Relaxed structures from a DFT study of CH2C adsorbed on Si-terminated CoSi2(111)

They can include metastable forms and reference structures, such as a clean host or a free molecule. Learned potentials proposed many of the starting structures, and made any amorphous part.

A slab (C2Co36H2Si72), relaxed in rev-vdW-DF2 with the first 54 atoms held:
112
Lattice="11.3475 0 0 -5.6737 9.8272 0 0 0 27.5" pbc="T T F"
Si 0 2.184 6
Si 3.783 2.184 6
Si 7.565 2.184 6
Si -1.891 5.46 6
Si 1.891 5.46 6
Si 5.674 5.46 6
Si -3.782 8.735 6
Si 0 8.735 6
Si 3.783 8.735 6
Co 1.891 1.092 6.772
Co 5.674 1.092 6.772
Co 9.456 1.092 6.772
Co 0 4.368 6.772
Co 3.783 4.368 6.772
Co 7.565 4.368 6.772
Co -1.891 7.643 6.772
Co 1.891 7.643 6.772
Co 5.674 7.643 6.772
Si 0 0 7.544
Si 3.783 0 7.544
Si 7.565 0 7.544
Si -1.891 3.276 7.544
Si 1.891 3.276 7.544
Si 5.674 3.276 7.544
Si -3.783 6.552 7.544
Si 0 6.552 7.544
Si 3.783 6.552 7.544
Si 1.891 1.092 9.088
Si 5.674 1.092 9.088
Si 9.456 1.092 9.088
Si 0 4.368 9.088
Si 3.783 4.368 9.088
Si 7.565 4.368 9.088
Si -1.891 7.643 9.088
Si 1.891 7.643 9.088
Si 5.674 7.643 9.088
Co 0 0 9.861
Co 3.783 0 9.861
Co 7.565 0 9.861
Co -1.891 3.276 9.861
Co 1.891 3.276 9.861
Co 5.674 3.276 9.861
Co -3.783 6.552 9.861
Co 0 6.552 9.861
Co 3.783 6.552 9.861
Si 0 2.184 10.633
Si 3.783 2.184 10.633
Si 7.565 2.184 10.633
Si -1.891 5.46 10.633
Si 1.891 5.46 10.633
Si 5.674 5.46 10.633
Si -3.782 8.735 10.633
Si 0 8.735 10.633
Si 3.783 8.735 10.633
Si -1.864 3.26 12.177
Si 1.921 3.26 12.191
Si 5.711 3.259 12.193
Si -3.749 6.527 12.193
Si 0.027 6.529 12.196
Si 3.817 6.531 12.192
Si -5.645 9.809 12.191
Si -1.86 9.809 12.19
Si 1.924 9.815 12.196
Co 0.026 2.169 12.938
Co 3.812 2.169 12.935
Co 1.925 5.444 12.936
Co 5.702 5.442 12.936
Co -3.755 8.717 12.935
Co 0.026 8.72 12.937
Co 3.812 8.713 12.936
Co 7.597 2.172 12.952
Co -1.866 5.437 12.953
Si 1.919 1.076 13.701
Si 5.701 1.08 13.713
Si 9.482 1.078 13.702
Si 0.025 4.352 13.702
Si 3.809 4.353 13.718
Si 7.585 4.356 13.74
Si -1.868 7.625 13.713
Si 1.913 7.63 13.711
Si 5.699 7.627 13.717
Si 0.052 2.153 15.239
Si 3.799 2.171 15.245
Si -3.764 8.726 15.245
Si 7.603 2.2 15.269
Si -1.888 5.418 15.27
Si 1.909 5.442 15.251
Si 5.694 5.447 15.251
Si 0.019 8.724 15.256
Si 3.806 8.727 15.25
Co 1.923 1.073 16.008
Co 5.701 1.086 16.015
Co 9.483 1.095 15.999
Co 0.01 4.341 16
Co 3.804 4.363 16.028
Co -1.873 7.622 16.016
Co 1.914 7.63 16.015
Co 5.688 7.626 16.028
Co 7.528 4.388 16.122
Si 5.644 3.242 16.696
Si 1.906 3.268 16.682
Si 0.02 6.541 16.669
Si 3.784 6.55 16.704
Si -3.769 6.593 16.696
Si -5.66 9.817 16.682
Si -1.865 9.811 16.694
Si 1.91 9.815 16.668
Si -1.809 3.228 16.81
C 8.233 3.975 17.89
C 7.949 4.13 19.184
H 7.043 4.649 19.52
H 8.609 3.748 19.97

A slab (C2Co36H2Si72), relaxed in rev-vdW-DF2 with the first 54 atoms held:
112
Lattice="11.3475 0 0 -5.6737 9.8272 0 0 0 27.5" pbc="T T F"
Si 0 2.184 6
Si 3.783 2.184 6
Si 7.565 2.184 6
Si -1.891 5.46 6
Si 1.891 5.46 6
Si 5.674 5.46 6
Si -3.782 8.735 6
Si 0 8.735 6
Si 3.783 8.735 6
Co 1.891 1.092 6.772
Co 5.674 1.092 6.772
Co 9.456 1.092 6.772
Co 0 4.368 6.772
Co 3.783 4.368 6.772
Co 7.565 4.368 6.772
Co -1.891 7.643 6.772
Co 1.891 7.643 6.772
Co 5.674 7.643 6.772
Si 0 0 7.544
Si 3.783 0 7.544
Si 7.565 0 7.544
Si -1.891 3.276 7.544
Si 1.891 3.276 7.544
Si 5.674 3.276 7.544
Si -3.783 6.552 7.544
Si 0 6.552 7.544
Si 3.783 6.552 7.544
Si 1.891 1.092 9.088
Si 5.674 1.092 9.088
Si 9.456 1.092 9.088
Si 0 4.368 9.088
Si 3.783 4.368 9.088
Si 7.565 4.368 9.088
Si -1.891 7.643 9.088
Si 1.891 7.643 9.088
Si 5.674 7.643 9.088
Co 0 0 9.861
Co 3.783 0 9.861
Co 7.565 0 9.861
Co -1.891 3.276 9.861
Co 1.891 3.276 9.861
Co 5.674 3.276 9.861
Co -3.783 6.552 9.861
Co 0 6.552 9.861
Co 3.783 6.552 9.861
Si 0 2.184 10.633
Si 3.783 2.184 10.633
Si 7.565 2.184 10.633
Si -1.891 5.46 10.633
Si 1.891 5.46 10.633
Si 5.674 5.46 10.633
Si -3.782 8.735 10.633
Si 0 8.735 10.633
Si 3.783 8.735 10.633
Si -1.854 3.259 12.186
Si 1.92 3.285 12.197
Si 5.716 3.251 12.187
Si -3.75 6.525 12.189
Si 0.025 6.537 12.192
Si 3.789 6.522 12.197
Si -5.645 9.81 12.192
Si -1.853 9.812 12.19
Si 1.925 9.803 12.186
Co 0.036 2.183 12.931
Co 3.812 2.182 12.925
Co 7.608 2.159 12.939
Co -1.862 5.435 12.946
Co 5.691 5.435 12.925
Co -3.746 8.714 12.926
Co 0.036 8.722 12.947
Co 3.801 8.704 12.931
Co 1.89 5.46 12.996
Si 1.92 1.086 13.691
Si 5.698 1.088 13.698
Si 9.496 1.069 13.708
Si 7.581 4.349 13.698
Si 3.793 4.362 13.726
Si -1.856 7.623 13.708
Si 5.693 7.622 13.691
Si 0.002 4.349 13.777
Si 1.908 7.651 13.777
Si 7.629 2.147 15.22
Si 0.053 2.176 15.236
Si 3.815 2.188 15.24
Si 5.687 5.43 15.241
Si -3.712 8.694 15.222
Si 3.815 8.694 15.236
Si -1.881 5.453 15.258
Si 1.846 5.485 15.33
Si 0.011 8.73 15.258
Co 9.636 0.989 16.021
Co 1.945 1.084 15.984
Co 5.705 1.101 15.989
Co 7.572 4.336 15.989
Co 3.759 4.381 16.03
Co -1.851 7.62 16.021
Co 5.707 7.601 15.984
Co -0.082 4.29 16.132
Co 1.917 7.752 16.131
Si -5.512 9.734 16.617
Si 3.816 0.002 16.682
Si 1.899 3.257 16.701
Si 5.658 3.284 16.676
Si 7.58 6.521 16.682
Si 3.803 6.554 16.701
Si 0.023 6.538 16.752
Si 7.538 0.206 16.949
Si 9.263 3.196 16.951
C 8.876 1.427 17.742
C 10.072 0.737 18.153
H -0.475 1.343 18.605
H 4.274 9.568 18.607
